Relaxed structures from a DFT study of Ru on Ir's site at the intrinsic stacking fault on (111) in Ir (Fm-3m)

They can include metastable forms and reference structures, such as a clean host or a free molecule. Learned potentials proposed many of the starting structures, and made any amorphous part.

A guest at one site (Ir131Ru), relaxed in r2SCAN:
132
Lattice="8.1569 -4.7094 0 0 9.4187 0 0 0 24.4309" pbc="T T T"
Ir 5.438 -3.14 2.216
Ir 1.359 -0.785 2.216
Ir 4.079 -0.785 2.217
Ir 6.798 -0.785 2.216
Ir 0 1.57 2.216
Ir 2.719 1.57 2.216
Ir 5.438 1.57 2.216
Ir 1.359 3.925 2.217
Ir 4.078 3.924 2.216
Ir 6.797 3.924 2.217
Ir 0 6.279 2.216
Ir 2.719 6.279 2.216
Ir 6.798 -3.924 4.437
Ir 2.718 -1.569 4.437
Ir 5.437 -1.57 4.436
Ir 1.359 0.785 4.438
Ir 4.078 0.785 4.437
Ir 6.797 0.785 4.437
Ir 0 3.139 4.437
Ir 2.719 3.139 4.437
Ir 5.438 3.14 4.436
Ir 1.359 5.494 4.436
Ir 4.078 5.494 4.437
Ir 0 7.849 4.437
Ir 4.078 -2.354 6.662
Ir 6.795 -2.353 6.657
Ir 0.001 0 6.664
Ir 2.718 0 6.664
Ir 5.437 0 6.662
Ir 1.359 2.354 6.664
Ir 4.081 2.356 6.657
Ir 6.798 2.355 6.662
Ir 0 4.709 6.662
Ir 2.719 4.709 6.662
Ir 5.438 4.71 6.662
Ir 1.359 7.061 6.657
Ir 5.44 -3.139 8.877
Ir 1.359 -0.775 8.89
Ir 4.078 -0.784 8.878
Ir 6.798 -0.787 8.877
Ir 0.008 1.565 8.89
Ir 2.711 1.565 8.89
Ir 5.436 1.57 8.877
Ir 1.359 3.923 8.878
Ir 4.078 3.923 8.877
Ir 6.798 3.925 8.878
Ir 0.001 6.281 8.877
Ir 2.718 6.281 8.877
Ir 6.806 -3.924 11.089
Ir 2.714 -1.563 11.089
Ir 5.438 -1.57 11.088
Ru 1.359 0.785 11.093
Ir 4.07 0.785 11.089
Ir 6.797 0.785 11.088
Ir 0.004 3.132 11.089
Ir 2.715 3.132 11.089
Ir 5.438 3.14 11.088
Ir 1.359 5.494 11.088
Ir 4.078 5.494 11.088
Ir 0.005 7.856 11.089
Ir 5.439 -3.14 13.331
Ir 1.359 -0.782 13.319
Ir 4.078 -0.785 13.331
Ir 6.798 -0.785 13.331
Ir 0.003 1.568 13.319
Ir 2.716 1.568 13.319
Ir 5.437 1.569 13.331
Ir 1.359 3.924 13.331
Ir 4.078 3.924 13.331
Ir 6.797 3.925 13.331
Ir 0 6.28 13.331
Ir 2.719 6.28 13.331
Ir 6.798 -3.925 15.544
Ir 2.719 -1.569 15.544
Ir 5.439 -1.57 15.544
Ir 1.359 0.785 15.542
Ir 4.078 0.784 15.544
Ir 6.797 0.785 15.545
Ir 0.001 3.139 15.544
Ir 2.718 3.139 15.544
Ir 5.437 3.139 15.544
Ir 1.359 5.495 15.544
Ir 4.078 5.494 15.545
Ir 0 7.85 15.544
Ir 4.079 -2.355 17.76
Ir 6.798 -2.355 17.76
Ir 0 0 17.759
Ir 2.719 0 17.759
Ir 5.438 0 17.76
Ir 1.359 2.355 17.759
Ir 4.078 2.354 17.76
Ir 6.797 2.355 17.76
Ir 0 4.71 17.76
Ir 2.719 4.71 17.76
Ir 5.438 4.709 17.76
Ir 1.359 7.065 17.76
Ir 5.438 -3.139 19.985
Ir 1.359 -0.785 19.985
Ir 4.078 -0.785 19.985
Ir 6.797 -0.785 19.985
Ir 0 1.57 19.985
Ir 2.719 1.57 19.985
Ir 5.438 1.57 19.985
Ir 1.359 3.924 19.985
Ir 4.079 3.925 19.985
Ir 6.798 3.925 19.985
Ir 0 6.279 19.985
Ir 2.719 6.279 19.985
Ir 6.798 -3.924 22.206
Ir 2.719 -1.57 22.206
Ir 5.438 -1.57 22.206
Ir 1.359 0.785 22.205
Ir 4.078 0.785 22.206
Ir 6.797 0.785 22.206
Ir 0 3.139 22.206
Ir 2.719 3.139 22.206
Ir 5.438 3.14 22.206
Ir 1.359 5.494 22.206
Ir 4.078 5.494 22.206
Ir 0 7.849 22.206
Ir 4.078 -2.355 24.426
Ir 6.797 -2.355 24.426
Ir 0 0 24.427
Ir 2.719 0 24.427
Ir 5.438 0 24.426
Ir 1.359 2.355 24.427
Ir 4.078 2.355 24.426
Ir 6.797 2.355 24.426
Ir 0 4.709 24.426
Ir 2.719 4.709 24.426
Ir 5.438 4.709 24.426
Ir 1.359 7.064 24.426

A guest at one site (Ir131Ru), relaxed in r2SCAN:
132
Lattice="8.1569 -4.7094 0 0 9.4187 0 0 0 24.4309" pbc="T T T"
Ir 5.438 -3.14 2.217
Ir 1.36 -0.785 2.216
Ir 4.078 -0.785 2.216
Ir 6.797 -0.785 2.216
Ir 0 1.57 2.216
Ir 2.719 1.57 2.217
Ir 5.438 1.57 2.216
Ir 1.36 3.924 2.216
Ir 4.078 3.924 2.216
Ir 6.798 3.925 2.216
Ir 0 6.279 2.217
Ir 2.719 6.279 2.216
Ir 6.798 -3.924 4.437
Ir 5.437 -1.569 4.437
Ir 8.155 -1.569 4.432
Ir 1.361 0.786 4.439
Ir 4.077 0.786 4.439
Ir 6.797 0.785 4.437
Ir 2.719 3.138 4.439
Ir 5.44 3.141 4.432
Ir 1.36 5.493 4.437
Ir 4.078 5.493 4.437
Ir 0.001 7.849 4.437
Ir 2.719 7.847 4.432
Ir 4.078 -2.354 6.661
Ir 6.798 -2.355 6.661
Ir 0.001 0 6.662
Ir 2.719 0.007 6.669
Ir 5.437 0 6.662
Ir 1.365 2.351 6.669
Ir 4.073 2.351 6.669
Ir 6.797 2.355 6.661
Ir 0 4.709 6.661
Ir 2.719 4.709 6.662
Ir 5.438 4.709 6.661
Ir 1.36 7.065 6.661
Ir 5.438 -3.14 8.875
Ir 1.366 -0.773 8.875
Ir 4.072 -0.773 8.875
Ir 6.797 -0.785 8.874
Ir 0.013 1.57 8.875
Ru 2.719 1.57 8.883
Ir 5.425 1.57 8.875
Ir 1.366 3.913 8.875
Ir 4.072 3.913 8.875
Ir 6.797 3.924 8.874
Ir 0 6.279 8.875
Ir 2.719 6.279 8.874
Ir 6.798 -3.925 11.086
Ir 2.719 -1.569 11.087
Ir 5.438 -1.57 11.086
Ir 1.361 0.786 11.078
Ir 4.077 0.786 11.078
Ir 6.797 0.785 11.086
Ir 0.001 3.139 11.087
Ir 2.719 3.138 11.078
Ir 5.437 3.139 11.087
Ir 1.36 5.494 11.086
Ir 4.078 5.494 11.086
Ir 0 7.849 11.086
Ir 5.438 -3.14 13.332
Ir 1.36 -0.785 13.332
Ir 4.078 -0.785 13.332
Ir 6.797 -0.785 13.332
Ir 0 1.57 13.332
Ir 2.719 1.57 13.328
Ir 5.438 1.57 13.332
Ir 1.359 3.924 13.332
Ir 4.079 3.924 13.332
Ir 6.798 3.925 13.332
Ir 0 6.279 13.332
Ir 2.719 6.279 13.332
Ir 6.798 -3.924 15.545
Ir 2.719 -1.57 15.546
Ir 5.438 -1.57 15.545
Ir 1.36 0.785 15.544
Ir 4.078 0.785 15.544
Ir 6.797 0.785 15.545
Ir 0 3.139 15.546
Ir 2.719 3.139 15.544
Ir 5.438 3.139 15.546
Ir 1.36 5.494 15.545
Ir 4.078 5.494 15.545
Ir 0 7.849 15.545
Ir 4.079 -2.355 17.761
Ir 6.797 -2.355 17.761
Ir 0 0 17.761
Ir 2.719 0 17.761
Ir 5.438 0 17.761
Ir 1.36 2.355 17.761
Ir 4.078 2.355 17.761
Ir 6.798 2.355 17.761
Ir 0 4.71 17.761
Ir 2.719 4.709 17.761
Ir 5.438 4.71 17.761
Ir 1.359 7.064 17.761
Ir 5.438 -3.14 19.986
Ir 1.359 -0.785 19.986
Ir 4.078 -0.785 19.986
Ir 6.797 -0.785 19.986
Ir 0 1.57 19.986
Ir 2.719 1.57 19.985
Ir 5.438 1.57 19.986
Ir 1.36 3.924 19.986
Ir 4.078 3.924 19.986
Ir 6.797 3.924 19.986
Ir 0 6.279 19.986
Ir 2.719 6.279 19.986
Ir 6.797 -3.925 22.206
Ir 2.719 -1.57 22.206
Ir 5.438 -1.57 22.206
Ir 1.36 0.785 22.206
Ir 4.078 0.785 22.206
Ir 6.797 0.785 22.206
Ir 0 3.139 22.206
Ir 2.719 3.139 22.206
Ir 5.438 3.139 22.206
Ir 1.359 5.494 22.206
Ir 4.078 5.494 22.206
Ir 0 7.849 22.206
Ir 4.079 -2.355 24.426
Ir 6.797 -2.355 24.426
Ir -0.001 0 24.428
Ir 2.719 0 24.427
Ir 5.438 0 24.428
Ir 1.36 2.355 24.427
Ir 4.078 2.355 24.427
Ir 6.797 2.355 24.426
Ir 0 4.709 24.426
Ir 2.719 4.71 24.428
Ir 5.438 4.709 24.426
Ir 1.359 7.064 24.426

A guest at one site (Ir131Ru), relaxed in r2SCAN:
132
Lattice="8.1569 -4.7094 0 0 9.4187 0 0 0 24.4309" pbc="T T T"
Ir 5.436 -3.138 2.213
Ir 1.359 -0.784 2.218
Ir 4.078 -0.785 2.217
Ir 6.798 -0.785 2.217
Ir 0 1.569 2.218
Ir 2.721 1.571 2.213
Ir 5.438 1.57 2.217
Ir 1.359 3.924 2.217
Ir 4.079 3.925 2.217
Ir 6.798 3.925 2.218
Ir 0 6.277 2.213
Ir 2.719 6.28 2.217
Ir 6.803 -3.928 4.445
Ir 2.718 -1.569 4.437
Ir 5.438 -1.571 4.437
Ir 1.354 0.781 4.445
Ir 4.077 0.785 4.437
Ir 6.798 0.786 4.437
Ir 0 3.139 4.437
Ir 2.719 3.139 4.437
Ir 5.439 3.14 4.437
Ir 1.359 5.495 4.437
Ir 4.079 5.495 4.437
Ir 0 7.856 4.445
Ir 4.078 -2.355 6.659
Ir 6.803 -2.365 6.659
Ru 0 0 6.66
Ir 2.707 0 6.659
Ir 5.438 0 6.659
Ir 1.354 2.345 6.659
Ir 4.079 2.355 6.659
Ir 6.803 2.365 6.659
Ir 0 4.709 6.659
Ir 2.719 4.709 6.659
Ir 5.45 4.709 6.659
Ir 1.354 7.074 6.659
Ir 5.439 -3.14 8.872
Ir 1.353 -0.781 8.863
Ir 4.077 -0.785 8.872
Ir 6.798 -0.786 8.872
Ir 0 1.562 8.863
Ir 2.718 1.569 8.872
Ir 5.439 1.571 8.872
Ir 1.359 3.923 8.872
Ir 4.08 3.925 8.872
Ir 6.804 3.928 8.863
Ir 0 6.28 8.872
Ir 2.718 6.28 8.872
Ir 6.798 -3.925 11.083
Ir 2.721 -1.571 11.091
Ir 5.438 -1.57 11.086
Ir 1.358 0.784 11.083
Ir 4.078 0.785 11.086
Ir 6.798 0.785 11.086
Ir 0 3.142 11.091
Ir 2.719 3.139 11.086
Ir 5.436 3.138 11.091
Ir 1.359 5.495 11.086
Ir 4.079 5.494 11.086
Ir 0 7.85 11.083
Ir 5.438 -3.139 13.332
Ir 1.359 -0.785 13.331
Ir 4.079 -0.785 13.333
Ir 6.797 -0.785 13.333
Ir 0 1.57 13.331
Ir 2.719 1.57 13.332
Ir 5.438 1.57 13.333
Ir 1.36 3.924 13.333
Ir 4.078 3.925 13.333
Ir 6.797 3.924 13.331
Ir 0 6.279 13.332
Ir 2.719 6.279 13.333
Ir 6.798 -3.925 15.546
Ir 2.719 -1.57 15.547
Ir 5.438 -1.57 15.547
Ir 1.359 0.785 15.546
Ir 4.078 0.785 15.547
Ir 6.798 0.785 15.547
Ir 0 3.139 15.547
Ir 2.719 3.139 15.547
Ir 5.438 3.14 15.547
Ir 1.359 5.494 15.547
Ir 4.078 5.494 15.547
Ir 0 7.849 15.546
Ir 4.078 -2.355 17.762
Ir 6.797 -2.355 17.762
Ir 0 0 17.761
Ir 2.719 0 17.762
Ir 5.438 0 17.762
Ir 1.359 2.354 17.762
Ir 4.078 2.355 17.762
Ir 6.798 2.355 17.762
Ir 0 4.709 17.762
Ir 2.719 4.709 17.762
Ir 5.438 4.709 17.762
Ir 1.359 7.064 17.762
Ir 5.438 -3.14 19.986
Ir 1.359 -0.785 19.987
Ir 4.079 -0.785 19.987
Ir 6.797 -0.785 19.987
Ir 0 1.57 19.987
Ir 2.719 1.57 19.986
Ir 5.438 1.57 19.987
Ir 1.359 3.925 19.987
Ir 4.078 3.924 19.987
Ir 6.797 3.925 19.987
Ir 0 6.279 19.986
Ir 2.719 6.279 19.987
Ir 6.798 -3.925 22.207
Ir 2.72 -1.57 22.208
Ir 5.438 -1.57 22.206
Ir 1.359 0.785 22.207
Ir 4.079 0.785 22.206
Ir 6.797 0.785 22.206
Ir 0 3.14 22.208
Ir 2.719 3.14 22.206
Ir 5.437 3.139 22.208
Ir 1.359 5.494 22.206
Ir 4.078 5.494 22.206
Ir 0 7.849 22.207
Ir 4.078 -2.354 24.427
Ir 6.797 -2.355 24.427
Ir 0 0 24.428
Ir 2.719 0 24.427
Ir 5.438 0 24.427
Ir 1.359 2.354 24.427
Ir 4.079 2.355 24.427
Ir 6.798 2.355 24.427
Ir 0 4.709 24.427
Ir 2.719 4.709 24.427
Ir 5.438 4.709 24.427
Ir 1.359 7.064 24.427

A guest at one site (Ir131Ru), relaxed in r2SCAN:
132
Lattice="8.1569 -4.7094 0 0 9.4187 0 0 0 24.4309" pbc="T T T"
Ir 2.719 0.007 0.006
Ir 1.365 2.351 0.006
Ir 4.073 2.351 0.006
Ir 5.438 -3.14 2.215
Ir 1.365 -0.775 2.215
Ir 4.073 -0.775 2.215
Ir 6.797 -0.785 2.215
Ir 0.012 1.57 2.215
Ru 2.719 1.57 2.215
Ir 5.426 1.57 2.215
Ir 1.365 3.914 2.215
Ir 4.073 3.914 2.215
Ir 6.797 3.924 2.215
Ir 0 6.279 2.215
Ir 2.719 6.279 2.215
Ir 6.798 -3.925 4.433
Ir 2.719 -1.569 4.433
Ir 5.438 -1.569 4.433
Ir 1.365 0.788 4.424
Ir 4.073 0.788 4.424
Ir 6.796 0.785 4.433
Ir 0.001 3.139 4.433
Ir 2.719 3.133 4.424
Ir 5.437 3.139 4.433
Ir 1.36 5.494 4.433
Ir 4.078 5.494 4.433
Ir 0 7.85 4.433
Ir 4.078 -2.354 6.657
Ir 6.798 -2.355 6.657
Ir 2.719 0.001 6.655
Ir 5.44 -0.001 6.662
Ir 1.36 2.354 6.655
Ir 4.077 2.354 6.655
Ir 6.797 2.355 6.657
Ir 0 4.709 6.657
Ir 2.719 4.712 6.662
Ir 5.438 4.709 6.657
Ir 8.155 4.708 6.662
Ir 1.36 7.065 6.657
Ir 5.438 -3.14 8.873
Ir 1.36 -0.785 8.873
Ir 4.078 -0.785 8.873
Ir 6.798 -0.785 8.874
Ir 0 1.57 8.873
Ir 2.719 1.57 8.871
Ir 5.438 1.57 8.873
Ir 1.36 3.924 8.873
Ir 4.078 3.924 8.873
Ir 6.797 3.924 8.874
Ir 0 6.279 8.873
Ir 2.719 6.28 8.874
Ir 6.797 -3.924 11.087
Ir 2.719 -1.571 11.086
Ir 5.438 -1.57 11.087
Ir 1.36 0.785 11.087
Ir 4.078 0.785 11.087
Ir 6.797 0.785 11.087
Ir -0.001 3.14 11.086
Ir 2.719 3.139 11.087
Ir 5.439 3.14 11.086
Ir 1.36 5.494 11.087
Ir 4.078 5.494 11.087
Ir 0 7.849 11.087
Ir 5.438 -3.14 13.334
Ir 1.359 -0.785 13.333
Ir 4.078 -0.785 13.333
Ir 6.797 -0.785 13.334
Ir 0 1.57 13.333
Ir 2.719 1.57 13.333
Ir 5.438 1.57 13.333
Ir 1.359 3.924 13.333
Ir 4.078 3.924 13.333
Ir 6.798 3.925 13.334
Ir 0 6.279 13.334
Ir 2.719 6.279 13.334
Ir 6.797 -3.924 15.547
Ir 2.719 -1.57 15.547
Ir 5.438 -1.57 15.547
Ir 1.359 0.785 15.548
Ir 4.078 0.785 15.548
Ir 6.797 0.785 15.547
Ir 0 3.14 15.547
Ir 2.719 3.14 15.548
Ir 5.438 3.14 15.547
Ir 1.359 5.494 15.547
Ir 4.078 5.494 15.547
Ir 0 7.849 15.547
Ir 4.078 -2.355 17.762
Ir 6.797 -2.355 17.762
Ir -0.001 0 17.764
Ir 2.719 0 17.763
Ir 5.439 0 17.764
Ir 1.36 2.355 17.763
Ir 4.078 2.355 17.763
Ir 6.797 2.355 17.762
Ir 0 4.709 17.762
Ir 2.719 4.71 17.764
Ir 5.438 4.709 17.762
Ir 1.36 7.064 17.762
Ir 5.438 -3.14 19.988
Ir 1.36 -0.785 19.987
Ir 4.078 -0.785 19.987
Ir 6.797 -0.785 19.987
Ir 0 1.57 19.987
Ir 2.719 1.57 19.989
Ir 5.438 1.57 19.987
Ir 1.36 3.924 19.987
Ir 4.078 3.924 19.987
Ir 6.798 3.925 19.987
Ir 0 6.279 19.988
Ir 2.719 6.279 19.987
Ir 6.798 -3.924 22.208
Ir 5.438 -1.569 22.208
Ir 8.155 -1.569 22.203
Ir 1.36 0.785 22.209
Ir 4.077 0.785 22.209
Ir 6.797 0.785 22.208
Ir 2.719 3.138 22.209
Ir 5.44 3.141 22.203
Ir 1.36 5.494 22.208
Ir 4.078 5.494 22.208
Ir 0 7.849 22.208
Ir 2.719 7.846 22.203
Ir 4.078 -2.354 24.428
Ir 6.798 -2.355 24.428
Ir 0.001 0 24.428
Ir 5.437 0 24.428
Ir 6.796 2.355 24.428
Ir 0 4.708 24.428
Ir 2.719 4.709 24.428
Ir 5.437 4.708 24.428
Ir 1.36 7.065 24.428

A guest at one site (Ir131Ru), relaxed in r2SCAN:
132
Lattice="8.1569 -4.7094 0 0 9.4187 0 0 0 24.4309" pbc="T T T"
Ir 5.439 -3.14 2.213
Ir 1.354 -0.782 2.204
Ir 4.077 -0.785 2.213
Ir 6.798 -0.786 2.213
Ir 0 1.563 2.204
Ir 2.718 1.569 2.213
Ir 5.438 1.571 2.213
Ir 1.359 3.924 2.213
Ir 4.079 3.924 2.213
Ir 6.803 3.928 2.204
Ir 0 6.28 2.213
Ir 2.719 6.28 2.213
Ir 6.798 -3.925 4.431
Ir 2.721 -1.571 4.438
Ir 5.438 -1.57 4.433
Ir 1.358 0.784 4.431
Ir 4.078 0.785 4.433
Ir 6.798 0.785 4.433
Ir 0 3.142 4.438
Ir 2.719 3.139 4.433
Ir 5.436 3.138 4.438
Ir 1.359 5.495 4.433
Ir 4.079 5.494 4.433
Ir 0 7.85 4.431
Ir 4.079 -2.355 6.659
Ir 6.798 -2.355 6.658
Ir 0 0 6.657
Ir 2.719 0 6.658
Ir 5.438 0 6.658
Ir 1.359 2.354 6.658
Ir 4.078 2.355 6.659
Ir 6.797 2.355 6.658
Ir 0 4.71 6.659
Ir 2.719 4.709 6.658
Ir 5.438 4.709 6.658
Ir 1.359 7.064 6.658
Ir 5.437 -3.139 8.872
Ir 1.359 -0.785 8.873
Ir 4.079 -0.785 8.874
Ir 6.797 -0.785 8.874
Ir 0 1.57 8.873
Ir 2.72 1.57 8.872
Ir 5.438 1.57 8.874
Ir 1.36 3.925 8.874
Ir 4.078 3.925 8.874
Ir 6.797 3.925 8.873
Ir 0 6.278 8.872
Ir 2.719 6.279 8.874
Ir 6.797 -3.925 11.087
Ir 2.719 -1.57 11.088
Ir 5.438 -1.57 11.087
Ir 1.359 0.785 11.087
Ir 4.078 0.785 11.087
Ir 6.797 0.785 11.087
Ir 0 3.139 11.088
Ir 2.719 3.14 11.087
Ir 5.438 3.14 11.088
Ir 1.359 5.494 11.087
Ir 4.078 5.494 11.087
Ir 0 7.849 11.087
Ir 5.438 -3.14 13.333
Ir 1.359 -0.785 13.334
Ir 4.078 -0.785 13.334
Ir 6.797 -0.785 13.334
Ir 0 1.57 13.334
Ir 2.719 1.57 13.333
Ir 5.438 1.57 13.334
Ir 1.359 3.925 13.334
Ir 4.078 3.924 13.334
Ir 6.797 3.925 13.334
Ir 0 6.279 13.333
Ir 2.719 6.279 13.334
Ir 6.797 -3.925 15.548
Ir 2.72 -1.57 15.549
Ir 5.438 -1.57 15.547
Ir 1.359 0.785 15.548
Ir 4.079 0.785 15.547
Ir 6.797 0.785 15.547
Ir 0 3.14 15.549
Ir 2.719 3.14 15.547
Ir 5.437 3.139 15.549
Ir 1.36 5.494 15.547
Ir 4.078 5.494 15.547
Ir 0 7.849 15.548
Ir 4.078 -2.355 17.763
Ir 6.797 -2.355 17.763
Ir 0 0 17.764
Ir 2.719 0 17.763
Ir 5.438 0 17.763
Ir 1.359 2.354 17.763
Ir 4.079 2.355 17.763
Ir 6.798 2.355 17.763
Ir 0 4.709 17.763
Ir 2.719 4.709 17.763
Ir 5.438 4.709 17.763
Ir 1.359 7.064 17.763
Ir 5.436 -3.138 19.983
Ir 1.358 -0.784 19.99
Ir 4.078 -0.785 19.988
Ir 6.798 -0.785 19.988
Ir 0 1.569 19.99
Ir 2.721 1.571 19.983
Ir 5.438 1.57 19.988
Ir 1.359 3.924 19.988
Ir 4.079 3.925 19.988
Ir 6.798 3.925 19.99
Ir 0 6.277 19.983
Ir 2.719 6.28 19.988
Ir 6.803 -3.928 22.217
Ir 2.718 -1.569 22.208
Ir 5.438 -1.571 22.208
Ir 1.354 0.782 22.217
Ir 4.077 0.785 22.208
Ir 6.798 0.786 22.208
Ir 0 3.139 22.208
Ir 2.719 3.139 22.208
Ir 5.439 3.14 22.208
Ir 1.359 5.495 22.208
Ir 4.079 5.494 22.208
Ir 0 7.856 22.217
Ir 4.078 -2.355 24.426
Ir 6.803 -2.365 24.426
Ru 0 0 24.426
Ir 2.707 0 24.426
Ir 5.438 0 24.426
Ir 1.354 2.345 24.426
Ir 4.078 2.355 24.426
Ir 6.803 2.365 24.426
Ir 0 4.709 24.426
Ir 2.719 4.709 24.426
Ir 5.45 4.709 24.426
Ir 1.354 7.074 24.426
